Relaxed structures: P21/m Ta2Se3(10-1) on Fm-3m Li2Te(111)

5 cells of Ta2Se3(10-1) on 9 of Li2Te(111), with [1-21] along [2-31]; the film is strained by +0.9% and −4.1% in the plane and +1.2% along its normal. The learned potential PET-MAD placed the film on the substrate, for up to three pairs of terminations. DFT then relaxed up to 6 Å on each side of the interface, with the rest of the substrate held and the rest of the film rigid, and the same atoms of each slab alone.

The interface (90 Li, 60 Se, 40 Ta and 45 Te atoms), relaxed in r2SCAN+rVV10:
235
Lattice="-2.2925 11.9119 0 -13.7547 0 0 0 0 43.2" pbc="T T F"
Li -11.455 1.327 7.296
Li -6.871 1.327 7.296
Li -2.286 1.327 7.296
Li -13.748 5.297 7.296
Li -9.163 5.297 7.296
Li -4.578 5.297 7.296
Li -11.455 9.268 7.296
Li -6.871 9.268 7.296
Li -2.286 9.268 7.296
Te -13.75 2.649 7.963
Te -9.165 2.649 7.963
Te -4.58 2.649 7.963
Te -11.457 6.619 7.963
Te -6.872 6.619 7.963
Te -2.288 6.619 7.963
Te -13.75 10.59 7.963
Te -9.165 10.59 7.963
Te -4.58 10.59 7.963
Li -13.747 0.005 8.929
Li -9.162 0.005 8.929
Li -4.577 0.005 8.929
Li -11.455 3.975 8.929
Li -6.87 3.975 8.929
Li -2.285 3.975 8.929
Li -13.747 7.946 8.929
Li -9.162 7.946 8.929
Li -4.577 7.946 8.929
Li -13.756 2.646 10.775
Li -9.171 2.646 10.775
Li -4.586 2.646 10.775
Li -11.463 6.617 10.775
Li -6.878 6.617 10.775
Li -2.293 6.617 10.775
Li -13.756 10.588 10.775
Li -9.171 10.588 10.775
Li -4.586 10.588 10.775
Te -9.17 0 11.712
Te -4.585 0 11.712
Te 0 0 11.712
Te -11.462 3.971 11.712
Te -6.877 3.971 11.712
Te -2.292 3.971 11.712
Te -13.755 7.941 11.712
Te -9.17 7.941 11.712
Te -4.585 7.941 11.712
Li -11.462 1.323 12.648
Li -6.877 1.323 12.648
Li -2.292 1.323 12.648
Li -13.755 5.294 12.648
Li -9.17 5.294 12.648
Li -4.585 5.294 12.648
Li -11.462 9.265 12.648
Li -6.877 9.265 12.648
Li -2.292 9.265 12.648
Li -9.17 0 14.52
Li -4.585 0 14.52
Li 0 0 14.52
Li -11.462 3.971 14.52
Li -6.877 3.971 14.52
Li -2.292 3.971 14.52
Li -13.755 7.941 14.52
Li -9.17 7.941 14.52
Li -4.585 7.941 14.52
Te -11.462 1.323 15.456
Te -6.877 1.323 15.456
Te -2.292 1.323 15.456
Te -13.755 5.294 15.456
Te -9.17 5.294 15.456
Te -4.585 5.294 15.456
Te -11.462 9.265 15.456
Te -6.877 9.265 15.456
Te -2.292 9.265 15.456
Li -13.755 2.647 16.392
Li -9.17 2.647 16.392
Li -4.585 2.647 16.392
Li -11.462 6.618 16.392
Li -6.877 6.618 16.392
Li -2.292 6.618 16.392
Li -13.755 10.588 16.392
Li -9.17 10.588 16.392
Li -4.585 10.588 16.392
Li -11.462 1.323 18.264
Li -6.877 1.323 18.264
Li -2.292 1.323 18.264
Li -13.755 5.294 18.264
Li -9.17 5.294 18.264
Li -4.585 5.294 18.264
Li -11.462 9.265 18.264
Li -6.877 9.265 18.264
Li -2.292 9.265 18.264
Te -13.76 2.625 19.182
Te -9.155 2.651 19.195
Te -4.598 2.652 19.183
Te -11.469 6.622 19.151
Te -6.856 6.619 19.227
Te -2.313 6.625 19.202
Te -13.751 10.594 19.187
Te -9.175 10.596 19.167
Te -4.579 10.567 19.209
Li -9.168 0.008 20.148
Li -11.463 3.974 20.07
Li -2.3 3.966 20.086
Li -13.767 7.941 20.094
Li -9.17 7.947 20.082
Li -6.872 11.909 20.088
Li -2.292 11.879 20.145
Li -6.876 3.982 20.183
Li -4.584 7.944 20.2
Li -11.485 6.638 21.918
Li -9.184 10.607 21.942
Li -13.8 2.641 21.959
Li -4.604 2.634 21.971
Li -9.131 2.661 21.99
Li -6.874 6.625 22.043
Li -2.302 6.604 21.998
Li -13.727 10.543 21.972
Li -4.584 10.559 22.017
Te -11.484 3.992 22.826
Te -9.195 7.965 22.835
Te -2.306 3.948 22.859
Te -13.762 7.924 22.876
Te -6.86 11.899 22.856
Te -9.163 0.011 22.977
Te -2.292 11.833 22.991
Te -6.887 3.983 23.065
Te -4.583 7.945 23.208
Li -11.468 1.341 23.393
Li -9.235 5.373 23.651
Li -2.217 9.195 23.739
Li -6.971 9.287 23.738
Li -6.82 1.26 23.834
Li -2.336 1.327 23.826
Li -4.538 5.234 23.812
Li -13.8 5.275 23.774
Li -11.452 9.253 23.782
Se -3.502 2.503 26.242
Se -9.347 6.14 26.348
Se -12.592 7.285 26.315
Se -10.382 9.66 26.301
Se -4.768 10.965 26.308
Se -5.843 0.202 26.37
Se -13.926 1.467 26.366
Se -1.187 4.954 26.409
Se -7.087 8.563 26.356
Se -11.652 3.807 26.482
Se -4.408 5.889 26.744
Se -2.08 8.327 26.707
Se -9.013 1.149 26.837
Se -6.7 3.528 26.846
Se -13.565 10.7 26.794
Ta -4.597 8.43 27.164
Ta -2.314 10.848 27.226
Ta -11.512 1.299 27.319
Ta -9.201 3.66 27.322
Ta -6.905 6.047 27.254
Ta -2.235 1.188 28.017
Ta -9.116 8.32 28.044
Ta -6.796 10.728 28.019
Ta -13.741 3.493 28.098
Ta -11.338 6.003 28.102
Ta -5.047 1.868 28.203
Ta -2.869 4.073 28.163
Ta -14.176 6.689 28.197
Ta -11.982 8.931 28.229
Ta -9.739 11.249 28.173
Ta -2.705 8.863 29.221
Ta -7.294 4.106 29.339
Ta -5.007 6.483 29.256
Ta -14.184 11.255 29.307
Ta -9.594 1.723 29.357
Se -7.526 6.658 29.632
Se -5.227 9.024 29.562
Se -2.962 11.398 29.613
Se -12.135 1.878 29.69
Se -9.825 4.273 29.688
Se -3.819 0.414 29.863
Se -1.563 2.779 29.904
Se -12.99 5.193 29.852
Se -10.66 7.591 29.928
Se -8.374 9.945 29.852
Se -7.054 1.512 30.022
Se -4.755 3.9 30.039
Se -2.472 6.28 29.955
Se -13.938 8.669 30.032
Se -11.642 11.026 30.036
Se -9.694 1.867 32.341
Se -7.401 4.249 32.341
Se -5.109 6.632 32.341
Se -2.816 9.014 32.341
Se -14.278 11.396 32.341
Se -1.451 0.563 32.447
Se -12.914 2.946 32.447
Se -10.621 5.328 32.447
Se -8.329 7.71 32.447
Se -6.036 10.093 32.447
Se -4.607 1.474 32.704
Se -2.315 3.857 32.704
Se -13.777 6.239 32.704
Se -11.485 8.622 32.704
Se -9.192 11.004 32.704
Ta -7.147 1.643 33.007
Ta -4.855 4.025 33.007
Ta -2.562 6.407 33.007
Ta -14.024 8.79 33.007
Ta -11.732 11.172 33.007
Ta -11.651 1.548 34.139
Ta -9.359 3.931 34.139
Ta -7.066 6.313 34.139
Ta -4.774 8.695 34.139
Ta -2.481 11.078 34.139
Ta -0.744 2.187 34.266
Ta -12.206 4.569 34.266
Ta -9.914 6.952 34.266
Ta -7.621 9.334 34.266
Ta -5.329 11.716 34.266
Ta -5.27 2.091 35.051
Ta -2.977 4.474 35.051
Ta -14.44 6.856 35.051
Ta -12.147 9.239 35.051
Ta -9.855 11.621 35.051
Se -7.754 2.209 35.54
Se -5.462 4.591 35.54
Se -3.169 6.973 35.54
Se -14.632 9.356 35.54
Se -12.339 11.738 35.54
Se -2.811 1.956 35.906
Se -14.273 4.338 35.906
Se -11.98 6.721 35.906
Se -9.688 9.103 35.906
Se -7.396 11.486 35.906
Se -13.244 0.796 36.003
Se -10.951 3.178 36.003
Se -8.659 5.561 36.003
Se -6.367 7.943 36.003
Se -4.074 10.325 36.003

The strained slab of P21/m Ta2Se3(10-1) alone (60 Se and 40 Ta atoms), relaxed in r2SCAN+rVV10:
100
Lattice="-2.2925 11.9119 0 -13.7547 0 0 0 0 23.04" pbc="T T F"
Se -3.461 2.518 6.627
Se -10.351 9.657 6.641
Se -5.772 0.17 6.719
Se -13.902 1.393 6.685
Se -11.618 3.786 6.748
Se -1.185 4.926 6.718
Se -9.313 6.16 6.689
Se -12.626 7.306 6.658
Se -7.028 8.542 6.719
Se -4.737 10.932 6.726
Se -8.982 1.15 7.183
Se -6.679 3.543 7.172
Se -4.392 5.913 7.188
Se -2.097 8.311 7.172
Se -13.558 10.685 7.186
Ta -11.485 1.296 7.666
Ta -9.183 3.674 7.663
Ta -6.894 6.059 7.664
Ta -4.6 8.439 7.666
Ta -2.306 10.827 7.662
Ta -2.178 1.221 8.395
Ta -13.708 3.495 8.417
Ta -11.326 6.011 8.415
Ta -9.092 8.314 8.396
Ta -6.796 10.689 8.422
Ta -14.198 6.605 8.541
Ta -9.688 11.243 8.528
Ta -5.017 1.856 8.553
Ta -2.816 4.095 8.553
Ta -11.94 8.93 8.567
Ta -9.571 1.717 9.697
Ta -7.268 4.095 9.691
Ta -4.986 6.483 9.701
Ta -2.687 8.861 9.691
Ta -14.154 11.248 9.698
Se -12.108 1.881 10.037
Se -9.805 4.267 10.03
Se -7.519 6.644 10.033
Se -5.224 9.028 10.036
Se -2.934 11.413 10.029
Se -3.781 0.414 10.217
Se -12.945 5.167 10.19
Se -8.373 9.924 10.237
Se -1.503 2.788 10.272
Se -10.65 7.571 10.269
Se -7.026 1.5 10.364
Se -4.729 3.884 10.41
Se -2.437 6.262 10.369
Se -13.9 8.652 10.391
Se -11.606 11.023 10.392
Se -9.667 1.86 12.71
Se -7.374 4.242 12.71
Se -5.082 6.625 12.71
Se -2.789 9.007 12.71
Se -14.251 11.389 12.71
Se -1.424 0.556 12.816
Se -12.887 2.939 12.816
Se -10.594 5.321 12.816
Se -8.302 7.703 12.816
Se -6.009 10.086 12.816
Se -4.58 1.468 13.073
Se -2.288 3.85 13.073
Se -13.75 6.232 13.073
Se -11.458 8.615 13.073
Se -9.165 10.997 13.073
Ta -7.12 1.636 13.376
Ta -4.828 4.018 13.376
Ta -2.535 6.4 13.376
Ta -13.997 8.783 13.376
Ta -11.705 11.165 13.376
Ta -11.624 1.541 14.508
Ta -9.332 3.924 14.508
Ta -7.039 6.306 14.508
Ta -4.747 8.688 14.508
Ta -2.455 11.071 14.508
Ta -0.717 2.18 14.635
Ta -12.179 4.562 14.635
Ta -9.887 6.945 14.635
Ta -7.594 9.327 14.635
Ta -5.302 11.71 14.635
Ta -5.243 2.084 15.42
Ta -2.95 4.467 15.42
Ta -14.413 6.849 15.42
Ta -12.12 9.232 15.42
Ta -9.828 11.614 15.42
Se -7.728 2.202 15.909
Se -5.435 4.584 15.909
Se -3.143 6.966 15.909
Se -14.605 9.349 15.909
Se -12.312 11.731 15.909
Se -2.784 1.949 16.275
Se -14.246 4.331 16.275
Se -11.953 6.714 16.275
Se -9.661 9.096 16.275
Se -7.369 11.479 16.275
Se -13.217 0.789 16.372
Se -10.925 3.171 16.372
Se -8.632 5.553 16.372
Se -6.34 7.936 16.372
Se -4.047 10.318 16.372
